Relaxed structures from a DFT study of an adatom of Mo on free-standing monolayer 2H-MoTe2

They can include metastable forms and reference structures, such as a clean host or a free molecule. Learned potentials proposed many of the starting structures, and made any amorphous part.

A slab (Mo37Te72, charge -2, net moment 4 μB), relaxed in r2SCAN+rVV10:
109
Lattice="21.2375 0 0 -10.6187 18.3922 0 0 0 20" pbc="T T F"
Te 3.522 2.033 7.346
Te 7.072 2.041 7.325
Te 10.629 2.036 7.318
Te 14.179 2.042 7.324
Te 17.693 2.118 7.259
Te -1.771 5.115 7.338
Te 1.765 5.096 7.337
Te 5.304 5.104 7.325
Te 8.847 5.108 7.311
Te 12.39 5.109 7.308
Te 15.926 5.121 7.326
Te -3.54 8.182 7.306
Te -0.008 8.168 7.316
Te 3.535 8.175 7.314
Te 7.078 8.187 7.318
Te 10.619 8.176 7.308
Te 14.163 8.177 7.304
Te -5.304 11.235 7.306
Te -1.779 11.235 7.308
Te 1.755 11.229 7.318
Te 12.398 11.232 7.326
Te 5.302 11.259 7.319
Te 8.858 11.259 7.324
Te -7.075 14.301 7.338
Te -3.549 14.302 7.316
Te -0.017 14.298 7.318
Te 3.482 14.272 7.256
Te 10.681 14.264 7.259
Te -5.323 17.372 7.337
Te -1.772 17.366 7.314
Te 1.782 17.355 7.319
Te -0.023 2.014 7.411
Te 7.091 14.357 7.398
Te -8.886 17.365 7.411
Te 5.36 17.355 7.399
Te 8.831 17.36 7.459
Mo 3.558 0.007 9.15
Mo 14.14 0.009 9.113
Mo 17.683 0.236 9.146
Mo 1.786 3.078 9.15
Mo 5.304 3.063 9.123
Mo 8.853 3.065 9.105
Mo 12.398 3.074 9.104
Mo 15.957 3.083 9.122
Mo 19.393 3.091 9.143
Mo 0.002 6.143 9.125
Mo 3.539 6.139 9.115
Mo 7.081 6.135 9.105
Mo 10.619 6.131 9.101
Mo 14.148 6.147 9.104
Mo -3.545 6.163 9.112
Mo -5.307 9.198 9.103
Mo -1.778 9.198 9.107
Mo 1.757 9.186 9.108
Mo 5.297 9.204 9.105
Mo 8.861 9.2 9.104
Mo 12.398 9.179 9.104
Mo -7.054 12.241 9.112
Mo -0.022 12.249 9.106
Mo 7.077 12.241 9.113
Mo -3.542 12.254 9.107
Mo 3.504 12.275 9.109
Mo 10.648 12.278 9.122
Mo 5.139 15.228 9.129
Mo 9.046 15.196 9.146
Mo 12.373 15.249 9.142
Mo -5.298 15.323 9.125
Mo -1.785 15.321 9.108
Mo 1.764 15.289 9.109
Mo -3.533 18.388 9.115
Mo 0 18.378 9.105
Mo 0.005 0.003 9.232
Te 7.089 2.045 10.903
Te 10.63 2.037 10.89
Te 14.163 2.045 10.902
Te 3.551 2.05 10.943
Te 1.778 5.137 10.923
Te 5.315 5.118 10.903
Te 8.852 5.111 10.895
Te 12.387 5.111 10.896
Te 15.916 5.135 10.899
Te -1.785 5.15 10.915
Te -3.545 8.19 10.908
Te -0.009 8.185 10.91
Te 3.539 8.185 10.903
Te 7.079 8.187 10.89
Te 10.62 8.172 10.896
Te 14.162 8.177 10.902
Te -5.298 11.228 10.908
Te -1.778 11.235 10.905
Te 1.752 11.229 10.897
Te 8.852 11.243 10.902
Te 12.405 11.217 10.899
Te 5.297 11.25 10.897
Te -7.051 14.271 10.915
Te -3.534 14.292 10.91
Te -0.018 14.295 10.897
Te 7.068 14.321 10.861
Te 8.726 17.299 10.899
Te -5.281 17.363 10.923
Te -1.761 17.364 10.903
Te 1.773 17.355 10.897
Te 5.317 17.353 10.861
Te -0.025 2.135 10.973
Te 17.67 2.136 11.026
Te 10.685 14.235 11.026
Te 3.464 14.262 10.975
Te -8.783 17.303 10.973
Mo 10.553 18.354 12.744

A slab (Mo37Te72, charge -2, net moment 4 μB), relaxed in r2SCAN+rVV10:
109
Lattice="21.2375 0 0 -10.6187 18.3922 0 0 0 20" pbc="T T F"
Te 17.636 2.083 7.287
Te 3.579 2.018 7.365
Te 7.09 2.035 7.394
Te 10.624 2.035 7.382
Te 14.155 2.05 7.396
Te -1.763 5.107 7.432
Te 1.763 5.094 7.426
Te 5.31 5.091 7.399
Te 8.851 5.105 7.383
Te 12.388 5.111 7.378
Te 15.923 5.112 7.396
Te -3.531 8.179 7.382
Te 0.001 8.192 7.371
Te 3.535 8.17 7.39
Te 7.078 8.176 7.388
Te 10.624 8.176 7.382
Te 14.169 8.177 7.382
Te -5.3 11.242 7.382
Te -1.769 11.243 7.388
Te 1.77 11.241 7.39
Te 5.311 11.247 7.389
Te 8.865 11.249 7.399
Te 12.402 11.237 7.394
Te -7.08 14.311 7.411
Te -3.541 14.307 7.388
Te -0.002 14.305 7.387
Te 3.526 14.297 7.37
Te 7.089 14.322 7.427
Te 10.662 14.284 7.363
Te -5.313 17.37 7.411
Te -1.766 17.363 7.382
Te 1.772 17.363 7.383
Te 5.315 17.369 7.431
Te -0.023 2.074 7.525
Te -8.883 17.391 7.476
Te 8.811 17.378 7.526
Mo 3.575 0.033 9.216
Mo 14.126 0.007 9.183
Mo 17.609 0.213 9.208
Mo 1.933 3.039 9.217
Mo 5.32 3.035 9.196
Mo 19.243 3.038 9.208
Mo 8.862 3.061 9.177
Mo 12.376 3.075 9.176
Mo 15.943 3.06 9.194
Mo 3.556 6.136 9.186
Mo 7.087 6.126 9.177
Mo 10.621 6.131 9.173
Mo 14.145 6.139 9.176
Mo 0.011 6.207 9.199
Mo 17.678 6.159 9.183
Mo -5.299 9.204 9.176
Mo -1.759 9.204 9.181
Mo 1.758 9.201 9.182
Mo 5.305 9.2 9.177
Mo 8.858 9.193 9.177
Mo 12.399 9.189 9.177
Mo -7.06 12.249 9.186
Mo 7.082 12.246 9.185
Mo -3.538 12.265 9.18
Mo -0.003 12.265 9.179
Mo 3.531 12.272 9.182
Mo 10.65 12.27 9.196
Mo 8.958 15.2 9.216
Mo -5.296 15.32 9.197
Mo -1.771 15.324 9.18
Mo 1.77 15.315 9.181
Mo 5.247 15.284 9.199
Mo 12.377 15.28 9.216
Mo -3.518 18.383 9.186
Mo 0 18.381 9.176
Mo 0 0.002 9.29
Te 7.107 2.037 10.977
Te 10.624 2.036 10.969
Te 14.14 2.051 10.971
Te -0.025 2.193 10.976
Te -1.784 5.138 10.961
Te 1.782 5.13 10.975
Te 5.321 5.104 10.972
Te 8.855 5.107 10.967
Te 12.385 5.113 10.97
Te 15.914 5.124 10.97
Te -3.536 8.186 10.976
Te 0.001 8.21 11.004
Te 3.54 8.179 10.971
Te 7.079 8.175 10.964
Te 10.624 8.171 10.967
Te 14.168 8.176 10.969
Te -5.295 11.233 10.978
Te -1.768 11.244 10.972
Te 1.768 11.242 10.972
Te 5.307 11.238 10.972
Te 8.859 11.234 10.971
Te 12.409 11.221 10.977
Te -7.055 14.28 10.988
Te -3.527 14.299 10.983
Te -0.002 14.303 10.973
Te 3.51 14.289 11.004
Te 7.068 14.287 10.973
Te -8.777 17.33 11.044
Te 8.708 17.321 10.975
Te -5.275 17.363 10.988
Te -1.756 17.362 10.978
Te 1.763 17.363 10.976
Te 5.277 17.373 10.962
Te 3.606 2.031 11.064
Te 17.618 2.093 11.134
Te 10.664 14.255 11.066
Mo 21.161 0.045 12.713

A slab (Mo37Te72, charge -2, net moment 2 μB), relaxed in r2SCAN+rVV10:
109
Lattice="21.2375 0 0 -10.6187 18.3922 0 0 0 20" pbc="T T F"
Te 10.62 14.237 7.439
Te 7.058 2.047 7.529
Te 10.619 2.039 7.508
Te 14.18 2.047 7.528
Te 3.532 2.082 7.505
Te 17.707 2.082 7.504
Te -1.766 5.101 7.543
Te 1.768 5.101 7.544
Te 5.306 5.112 7.524
Te 8.847 5.106 7.502
Te 12.392 5.106 7.502
Te 15.933 5.112 7.523
Te -3.535 8.178 7.498
Te 0.001 8.168 7.508
Te 3.536 8.178 7.498
Te 7.076 8.176 7.501
Te 10.62 8.167 7.499
Te 14.163 8.176 7.5
Te -5.302 11.24 7.501
Te -1.767 11.234 7.5
Te 1.768 11.234 7.501
Te 5.303 11.24 7.501
Te 8.854 11.233 7.526
Te 12.385 11.232 7.525
Te -3.525 14.292 7.49
Te 0.001 14.3 7.506
Te 3.526 14.292 7.49
Te -1.777 17.364 7.508
Te 1.778 17.364 7.507
Te -7.076 14.308 7.563
Te 7.078 14.307 7.562
Te -5.336 17.362 7.567
Te 5.336 17.362 7.565
Te 0.001 1.986 7.677
Te -8.865 17.344 7.729
Te 8.866 17.344 7.73
Mo 7.099 0.002 9.311
Mo 14.14 0.002 9.31
Mo 5.284 3.081 9.332
Mo 8.85 3.07 9.299
Mo 12.389 3.071 9.298
Mo 15.954 3.081 9.331
Mo 0.001 6.149 9.325
Mo 7.085 6.14 9.298
Mo 10.619 6.126 9.293
Mo 14.154 6.14 9.298
Mo -3.543 6.16 9.309
Mo 3.544 6.161 9.31
Mo -5.299 9.195 9.292
Mo -1.767 9.195 9.296
Mo 1.768 9.195 9.296
Mo 5.3 9.195 9.293
Mo 8.85 9.173 9.297
Mo 12.389 9.174 9.297
Mo 7.061 12.222 9.308
Mo 14.178 12.222 9.308
Mo -3.523 12.261 9.298
Mo 0.001 12.251 9.293
Mo 3.525 12.261 9.298
Mo 10.62 12.272 9.329
Mo -5.234 15.278 9.33
Mo -1.771 15.308 9.299
Mo 1.772 15.308 9.299
Mo 5.235 15.279 9.33
Mo 0 18.381 9.294
Mo 3.616 0.163 9.369
Mo 17.621 0.162 9.369
Mo 1.84 3.099 9.37
Mo 19.399 3.098 9.369
Mo 8.969 15.11 9.362
Mo 12.27 15.111 9.362
Mo 0.001 0.023 9.546
Te 7.088 2.049 11.097
Te 10.62 2.037 11.084
Te 14.151 2.049 11.096
Te 5.321 5.139 11.101
Te 8.852 5.11 11.089
Te 12.387 5.11 11.088
Te 15.918 5.139 11.1
Te -1.79 5.172 11.123
Te 1.791 5.172 11.124
Te -3.54 8.196 11.098
Te 0.001 8.197 11.102
Te 3.541 8.196 11.098
Te 7.074 8.178 11.089
Te 10.62 8.162 11.09
Te 14.165 8.178 11.088
Te -5.29 11.226 11.094
Te -1.763 11.235 11.089
Te 1.764 11.235 11.089
Te 5.292 11.227 11.095
Te 8.841 11.208 11.095
Te 12.399 11.208 11.095
Te -7.038 14.248 11.103
Te 7.038 14.247 11.103
Te -3.497 14.275 11.126
Te 0.001 14.294 11.087
Te 3.498 14.275 11.126
Te -8.66 17.223 11.143
Te 8.66 17.222 11.142
Te -5.261 17.355 11.107
Te -1.758 17.359 11.093
Te 1.759 17.36 11.092
Te 5.262 17.355 11.106
Te 3.57 2.109 11.217
Te 17.668 2.108 11.216
Te 0.001 2.23 11.203
Te 10.62 14.198 11.277
Mo 10.618 18.324 12.561

A slab (Mo37Te72, charge -2, net moment 6 μB), relaxed in r2SCAN+rVV10:
109
Lattice="21.2375 0 0 -10.6187 18.3922 0 0 0 20" pbc="T T F"
Te 3.539 2.087 7.342
Te 10.636 14.228 7.259
Te -3.519 14.282 7.346
Te 3.522 14.299 7.342
Te 7.062 2.049 7.379
Te 10.613 2.038 7.359
Te 14.164 2.043 7.377
Te 17.704 2.05 7.372
Te -1.764 5.086 7.387
Te 1.769 5.098 7.391
Te 5.309 5.124 7.363
Te 8.845 5.111 7.358
Te 12.389 5.107 7.361
Te 15.933 5.105 7.366
Te -3.531 8.165 7.361
Te 0.004 8.161 7.362
Te 3.539 8.18 7.355
Te 7.074 8.187 7.361
Te 10.619 8.172 7.351
Te 14.166 8.171 7.358
Te -5.298 11.231 7.358
Te -1.763 11.225 7.362
Te 1.775 11.236 7.368
Te 8.846 11.24 7.366
Te 12.388 11.232 7.382
Te 5.309 11.254 7.351
Te -7.065 14.298 7.402
Te -0.004 14.294 7.359
Te 7.098 14.357 7.449
Te -5.324 17.361 7.402
Te -1.78 17.359 7.368
Te 1.762 17.359 7.37
Te 5.302 17.382 7.372
Te 0.01 1.988 7.452
Te -8.826 17.321 7.524
Te 8.853 17.348 7.486
Mo 10.615 6.135 9.148
Mo 7.089 0 9.163
Mo 17.614 0.064 9.194
Mo 3.612 0.152 9.197
Mo 1.813 3.068 9.194
Mo 5.288 3.098 9.17
Mo 8.851 3.072 9.152
Mo 12.378 3.065 9.153
Mo 15.942 3.076 9.17
Mo 19.445 3.06 9.194
Mo -3.541 6.133 9.161
Mo -0.001 6.136 9.172
Mo 7.08 6.142 9.151
Mo 14.162 6.132 9.152
Mo 3.549 6.153 9.16
Mo -5.298 9.189 9.152
Mo -1.759 9.184 9.155
Mo 1.77 9.186 9.155
Mo 5.296 9.213 9.15
Mo 8.855 9.19 9.151
Mo 12.388 9.17 9.152
Mo -7.053 12.226 9.162
Mo 7.068 12.228 9.158
Mo -3.524 12.25 9.156
Mo -0.001 12.253 9.154
Mo 3.545 12.27 9.155
Mo 10.604 12.274 9.17
Mo 12.279 15.115 9.194
Mo 9.057 15.204 9.192
Mo -5.231 15.281 9.176
Mo -1.769 15.3 9.157
Mo 1.76 15.298 9.157
Mo 5.198 15.354 9.175
Mo -0.008 18.387 9.153
Mo 3.522 18.388 9.163
Mo 10.611 18.386 9.278
Te 10.613 2.039 10.945
Te 14.148 2.047 10.946
Te 7.078 2.053 10.943
Te 8.848 5.114 10.942
Te 12.385 5.11 10.939
Te -3.535 8.174 10.95
Te 7.075 8.187 10.938
Te 10.618 8.169 10.948
Te 14.164 8.171 10.945
Te -1.761 11.225 10.948
Te 1.773 11.236 10.94
Te 12.393 11.216 10.939
Te 7.076 14.32 10.9
Te -8.724 17.262 10.946
Te -1.77 17.358 10.947
Te 1.752 17.357 10.944
Te 0.01 2.116 11.027
Te 3.569 2.108 11.04
Te 17.676 2.066 11.008
Te -1.778 5.125 10.964
Te 1.784 5.137 10.96
Te 5.32 5.139 10.956
Te 15.922 5.118 10.955
Te 0.005 8.178 10.959
Te 3.543 8.189 10.953
Te -5.293 11.222 10.954
Te 5.305 11.246 10.957
Te 8.838 11.225 10.952
Te -7.039 14.265 10.953
Te -3.503 14.272 10.98
Te -0.003 14.29 10.953
Te 3.506 14.288 10.982
Te 8.749 17.283 10.984
Te -5.282 17.354 10.956
Te 5.262 17.376 10.984
Te 10.636 14.197 11.122
Mo 10.658 18.295 12.741

A slab (Mo37Te72), relaxed in r2SCAN+rVV10:
109
Lattice="21.2375 0 0 -10.6187 18.3922 0 0 0 20" pbc="T T F"
Te 17.697 2.306 8.134
Te -1.764 5.323 8.109
Te 15.922 5.324 8.108
Te -8.725 17.279 8.104
Te 1.647 17.279 8.104
Te 3.519 2.023 8.21
Te 7.079 2.037 8.197
Te 10.639 2.023 8.21
Te 1.753 5.095 8.205
Te 5.302 5.091 8.216
Te 8.856 5.092 8.214
Te 12.405 5.095 8.206
Te 0.025 8.222 8.209
Te 3.545 8.157 8.202
Te 7.079 8.151 8.197
Te 10.614 8.157 8.202
Te 14.133 8.222 8.209
Te -3.539 8.271 8.194
Te 1.764 11.229 8.184
Te 5.298 11.211 8.217
Te 8.86 11.211 8.217
Te 12.395 11.229 8.183
Te -5.305 11.255 8.195
Te -1.773 11.255 8.194
Te 7.079 14.231 8.168
Te -7.044 14.262 8.198
Te -3.539 14.294 8.189
Te -0.034 14.262 8.198
Te 3.499 14.269 8.215
Te 10.66 14.269 8.215
Te 5.289 17.268 8.245
Te 8.868 17.268 8.245
Te -5.292 17.353 8.213
Te -1.787 17.354 8.214
Te -0.095 1.983 8.301
Te 14.252 1.984 8.301
Mo 7.079 0.005 10
Mo 16.269 0.892 10
Mo 19.125 0.891 10
Mo 5.304 3.036 10
Mo 8.853 3.038 10
Mo 1.76 3.06 10
Mo 12.397 3.061 10
Mo -1.832 3.477 10.001
Mo 15.989 3.478 10
Mo 3.516 6.117 10
Mo 7.08 6.117 10
Mo 10.641 6.116 10
Mo -3.54 6.244 10
Mo -0.002 6.171 10
Mo 14.162 6.171 10
Mo -5.314 9.235 10
Mo -1.765 9.236 10
Mo 1.792 9.212 10
Mo 5.313 9.157 10
Mo 8.845 9.157 10
Mo 12.367 9.213 10
Mo -0.004 12.23 10
Mo 3.496 12.223 10
Mo 7.079 12.231 10
Mo 10.663 12.223 9.999
Mo 14.162 12.231 9.999
Mo -3.539 12.268 10
Mo 5.332 15.17 10
Mo 8.827 15.17 10
Mo -8.767 15.316 9.999
Mo -5.29 15.294 9.999
Mo -1.788 15.294 10
Mo 1.689 15.317 10
Mo -10.373 18.115 10
Mo 3.294 18.116 10
Mo -7.084 18.358 10
Mo 0.005 18.358 10
Te -0.095 1.984 11.699
Te 14.252 1.984 11.7
Te 3.519 2.023 11.79
Te 7.079 2.037 11.803
Te 10.638 2.023 11.79
Te 1.753 5.095 11.795
Te 5.302 5.091 11.784
Te 8.856 5.092 11.785
Te 12.405 5.095 11.794
Te 0.025 8.222 11.79
Te 3.545 8.158 11.797
Te 7.079 8.152 11.803
Te 10.614 8.158 11.797
Te 14.133 8.222 11.79
Te -3.539 8.272 11.806
Te 1.764 11.229 11.815
Te 5.298 11.211 11.782
Te 8.86 11.211 11.782
Te 12.395 11.229 11.816
Te -5.306 11.256 11.804
Te -1.773 11.256 11.806
Te 7.08 14.231 11.832
Te -7.044 14.262 11.801
Te -3.539 14.294 11.81
Te -0.034 14.262 11.801
Te 3.499 14.269 11.784
Te 10.66 14.269 11.784
Te 5.289 17.268 11.755
Te 8.868 17.268 11.756
Te -5.292 17.353 11.786
Te -1.787 17.354 11.786
Te 17.697 2.306 11.868
Te -1.764 5.324 11.891
Te 15.922 5.324 11.892
Te -8.725 17.279 11.896
Te 1.646 17.279 11.896

A slab (Mo37Te72), relaxed in HSE06:
109
Lattice="21.0747 0 0 -10.5374 18.2512 0 0 0 20" pbc="T T F"
Te 17.563 2.311 8.146
Te -1.749 5.303 8.117
Te 15.8 5.303 8.117
Te -8.656 17.153 8.112
Te 1.633 17.152 8.111
Te 3.495 2.016 8.216
Te 7.025 2.03 8.204
Te 10.556 2.016 8.216
Te 1.74 5.066 8.214
Te 5.262 5.061 8.223
Te 8.789 5.061 8.223
Te 12.311 5.066 8.213
Te 3.518 8.103 8.21
Te 7.025 8.094 8.203
Te 10.533 8.104 8.21
Te -3.512 8.225 8.199
Te 0.028 8.174 8.216
Te 14.024 8.174 8.217
Te 5.256 11.129 8.226
Te 8.795 11.129 8.226
Te -5.265 11.181 8.203
Te -1.759 11.181 8.203
Te 1.752 11.154 8.19
Te 12.3 11.154 8.19
Te 7.025 14.118 8.17
Te -6.989 14.161 8.205
Te -3.512 14.195 8.195
Te -0.035 14.161 8.205
Te 3.474 14.169 8.226
Te 10.577 14.169 8.226
Te -5.251 17.23 8.222
Te -1.773 17.229 8.222
Te -0.092 1.979 8.307
Te 14.143 1.978 8.308
Te 5.254 17.142 8.262
Te 8.797 17.142 8.263
Mo 7.026 0.015 10
Mo 16.143 0.903 10
Mo 18.984 0.903 10
Mo 1.754 3.046 10
Mo 5.265 3.021 10
Mo 8.786 3.021 10
Mo 12.297 3.047 10
Mo -1.811 3.47 10
Mo 15.862 3.47 10
Mo 0.001 6.141 10
Mo 3.489 6.078 10
Mo 7.026 6.078 10
Mo 10.561 6.078 10
Mo 14.051 6.14 10
Mo -3.512 6.217 10
Mo 5.275 9.091 10
Mo 8.776 9.091 10
Mo -5.273 9.178 10
Mo -1.751 9.177 10
Mo 1.779 9.155 10
Mo 12.272 9.155 10
Mo -0.002 12.147 10
Mo 3.468 12.137 10
Mo 7.025 12.141 10
Mo 10.583 12.137 10
Mo 14.053 12.147 10
Mo -3.512 12.187 10
Mo 5.304 15.052 10
Mo 8.746 15.051 10
Mo -8.696 15.207 10
Mo -5.248 15.185 10
Mo -1.776 15.184 10
Mo 1.672 15.207 10
Mo -10.291 17.983 10
Mo 3.268 17.983 10
Mo -7.029 18.229 10
Mo 0.005 18.229 10
Te -0.093 1.979 11.692
Te 14.143 1.978 11.692
Te 5.254 17.143 11.738
Te 8.796 17.142 11.737
Te 3.495 2.016 11.784
Te 7.026 2.03 11.796
Te 10.556 2.016 11.784
Te 1.74 5.066 11.787
Te 5.262 5.061 11.778
Te 8.789 5.061 11.778
Te 12.311 5.066 11.787
Te 3.518 8.103 11.79
Te 7.026 8.094 11.798
Te 10.533 8.103 11.79
Te -3.512 8.225 11.801
Te 0.028 8.174 11.784
Te 14.024 8.174 11.784
Te 5.256 11.129 11.774
Te 8.795 11.129 11.774
Te -5.265 11.181 11.798
Te -1.759 11.181 11.798
Te 1.752 11.154 11.81
Te 12.3 11.154 11.81
Te 7.025 14.119 11.83
Te -6.989 14.161 11.795
Te -3.512 14.195 11.806
Te -0.035 14.161 11.795
Te 3.474 14.169 11.774
Te 10.577 14.17 11.774
Te -5.251 17.23 11.778
Te -1.772 17.23 11.778
Te 17.563 2.311 11.853
Te -1.749 5.303 11.883
Te 15.8 5.302 11.883
Te -8.657 17.153 11.889
Te 1.633 17.152 11.889

A slab (Mo37Te72, charge -1, net moment 7 μB), relaxed in HSE06:
109
Lattice="21.0747 0 0 -10.5374 18.2512 0 0 0 20" pbc="T T F"
Te 3.518 2.032 7.22
Te 7.025 2.029 7.212
Te 10.538 2.027 7.202
Te 14.051 2.029 7.212
Te 17.557 2.031 7.22
Te -1.757 5.064 7.224
Te 1.758 5.064 7.223
Te 5.27 5.069 7.212
Te 8.782 5.07 7.204
Te 12.294 5.07 7.204
Te 15.806 5.069 7.212
Te -3.511 8.112 7.208
Te 0.001 8.106 7.212
Te 3.512 8.112 7.208
Te 7.024 8.112 7.202
Te 10.538 8.111 7.204
Te 14.052 8.112 7.203
Te -5.267 11.154 7.208
Te -1.755 11.154 7.208
Te 1.757 11.154 7.208
Te 5.268 11.154 7.208
Te 8.782 11.153 7.212
Te 12.293 11.153 7.212
Te -7.031 14.198 7.223
Te -3.517 14.198 7.212
Te 0 14.195 7.208
Te 3.518 14.198 7.212
Te 7.031 14.197 7.223
Te 10.537 14.189 7.22
Te -5.273 17.242 7.224
Te -1.756 17.236 7.208
Te 1.757 17.236 7.208
Te 5.274 17.242 7.223
Te 0 2.014 7.275
Te -8.793 17.244 7.276
Te 8.793 17.244 7.275
Mo 3.54 0.03 9.02
Mo 7.033 0.001 8.997
Mo 10.538 0.002 8.99
Mo 14.042 0.001 8.997
Mo 17.535 0.029 9.02
Mo 5.275 3.046 9.003
Mo 8.787 3.042 8.99
Mo 12.288 3.043 8.99
Mo 15.801 3.046 9.003
Mo 1.794 3.051 9.02
Mo 19.281 3.051 9.02
Mo -3.516 6.091 8.997
Mo 0.001 6.085 9.006
Mo 3.517 6.09 8.997
Mo 7.029 6.089 8.99
Mo 10.538 6.084 8.987
Mo 14.047 6.088 8.99
Mo -5.27 9.125 8.99
Mo -1.754 9.127 8.993
Mo 1.755 9.127 8.993
Mo 5.271 9.125 8.99
Mo 8.779 9.12 8.99
Mo 12.296 9.12 8.99
Mo -7.021 12.161 8.997
Mo -3.51 12.169 8.993
Mo 0.001 12.167 8.992
Mo 3.511 12.169 8.993
Mo 7.022 12.16 8.997
Mo 10.537 12.161 9.003
Mo -5.267 15.209 9.006
Mo -1.756 15.207 8.993
Mo 1.757 15.207 8.993
Mo 5.268 15.209 9.006
Mo 8.792 15.172 9.02
Mo 12.282 15.17 9.02
Mo -0.001 0.001 9.076
Te 3.541 2.045 10.815
Te 7.037 2.031 10.78
Te 10.538 2.028 10.776
Te 14.038 2.031 10.78
Te 17.534 2.045 10.814
Te 0 2.095 10.822
Te -1.767 5.091 10.792
Te 1.768 5.091 10.792
Te 5.278 5.079 10.78
Te 8.785 5.072 10.773
Te 12.291 5.072 10.773
Te 15.798 5.079 10.78
Te -3.514 8.119 10.778
Te 0.001 8.119 10.783
Te 3.515 8.119 10.778
Te 7.025 8.112 10.776
Te 10.538 8.108 10.773
Te 14.05 8.112 10.776
Te -5.263 11.148 10.778
Te 5.264 11.148 10.778
Te 8.778 11.141 10.78
Te 12.297 11.141 10.78
Te -1.754 11.155 10.777
Te 1.755 11.155 10.777
Te -7.012 14.175 10.792
Te -3.506 14.192 10.782
Te 0 14.194 10.777
Te 3.507 14.192 10.782
Te 7.013 14.175 10.792
Te 10.537 14.162 10.814
Te -8.723 17.204 10.82
Te -5.245 17.237 10.792
Te -1.749 17.236 10.778
Te 1.749 17.236 10.778
Te 5.245 17.237 10.792
Te 8.723 17.204 10.822
Mo 0.003 -0.001 12.798

A slab (Mo37Te72, charge -1, net moment 5 μB), relaxed in HSE06:
109
Lattice="21.0747 0 0 -10.5374 18.2512 0 0 0 20" pbc="T T F"
Te 7.019 2.039 7.337
Te 10.537 2.022 7.331
Te 14.061 2.021 7.338
Te 3.531 2.109 7.281
Te -1.752 5.059 7.344
Te 1.763 5.091 7.34
Te 5.274 5.092 7.337
Te 8.784 5.072 7.322
Te 12.299 5.063 7.324
Te 15.815 5.058 7.338
Te -3.51 8.107 7.325
Te -0.001 8.108 7.334
Te 3.508 8.124 7.32
Te 7.018 8.113 7.319
Te 10.534 8.103 7.321
Te 14.051 8.11 7.331
Te -1.755 11.148 7.332
Te 5.253 11.146 7.32
Te 8.762 11.134 7.338
Te 12.279 11.148 7.336
Te -5.266 11.154 7.328
Te 1.752 11.152 7.323
Te 10.474 14.134 7.278
Te -3.487 14.178 7.299
Te 0.003 14.193 7.331
Te 3.512 14.193 7.334
Te 7.006 14.174 7.337
Te -1.759 17.23 7.33
Te 1.759 17.233 7.325
Te 5.278 17.234 7.344
Te 0.032 2.016 7.408
Te 17.582 2.013 7.353
Te -7.039 14.203 7.385
Te -5.286 17.241 7.385
Te 8.807 17.209 7.411
Te -8.751 17.217 7.459
Mo 7.055 0.017 9.12
Mo 3.564 0.221 9.147
Mo 12.297 3.039 9.113
Mo 15.817 3.032 9.13
Mo 1.843 3.094 9.143
Mo 5.261 3.072 9.129
Mo 8.783 3.054 9.113
Mo 19.299 3.059 9.15
Mo -3.509 6.09 9.121
Mo -0.002 6.089 9.13
Mo 3.516 6.121 9.12
Mo 7.037 6.099 9.113
Mo 10.542 6.078 9.11
Mo 14.051 6.077 9.113
Mo -5.257 9.122 9.112
Mo -1.758 9.119 9.116
Mo 1.757 9.132 9.115
Mo 5.261 9.127 9.112
Mo 8.771 9.102 9.112
Mo 12.281 9.113 9.112
Mo 6.99 12.144 9.12
Mo 14.049 12.126 9.119
Mo -3.503 12.171 9.117
Mo 0.005 12.162 9.114
Mo 3.505 12.158 9.115
Mo 10.507 12.155 9.128
Mo 12.125 15.049 9.145
Mo 8.774 15.098 9.142
Mo -5.175 15.152 9.133
Mo -1.757 15.193 9.117
Mo 1.757 15.209 9.116
Mo 5.261 15.204 9.13
Mo 0.006 18.239 9.113
Mo 3.507 18.24 9.121
Mo 17.536 0.003 9.15
Mo 21.062 0.01 9.201
Te 7.034 2.041 10.902
Te 10.536 2.023 10.893
Te 14.045 2.023 10.903
Te 17.556 2.028 10.937
Te 0.032 2.115 10.941
Te -1.764 5.094 10.922
Te 1.774 5.12 10.921
Te 5.283 5.105 10.902
Te 8.787 5.074 10.9
Te 12.295 5.066 10.898
Te 15.805 5.072 10.903
Te -3.514 8.115 10.907
Te 0 8.122 10.906
Te 3.512 8.132 10.909
Te 7.018 8.113 10.904
Te 10.534 8.1 10.9
Te 14.05 8.11 10.892
Te -5.263 11.146 10.903
Te -1.753 11.147 10.899
Te 5.248 11.139 10.91
Te 8.755 11.12 10.9
Te 12.284 11.134 10.902
Te 1.751 11.153 10.905
Te 6.986 14.15 10.922
Te -7.023 14.17 10.88
Te -3.473 14.169 10.946
Te 0.004 14.191 10.9
Te 3.5 14.185 10.905
Te -8.663 17.166 10.875
Te -5.249 17.243 10.882
Te -1.75 17.231 10.902
Te 1.749 17.231 10.907
Te 5.242 17.227 10.922
Te 8.721 17.159 10.938
Te 3.551 2.126 11.006
Te 10.469 14.108 11.006
Mo -10.469 18.206 12.722
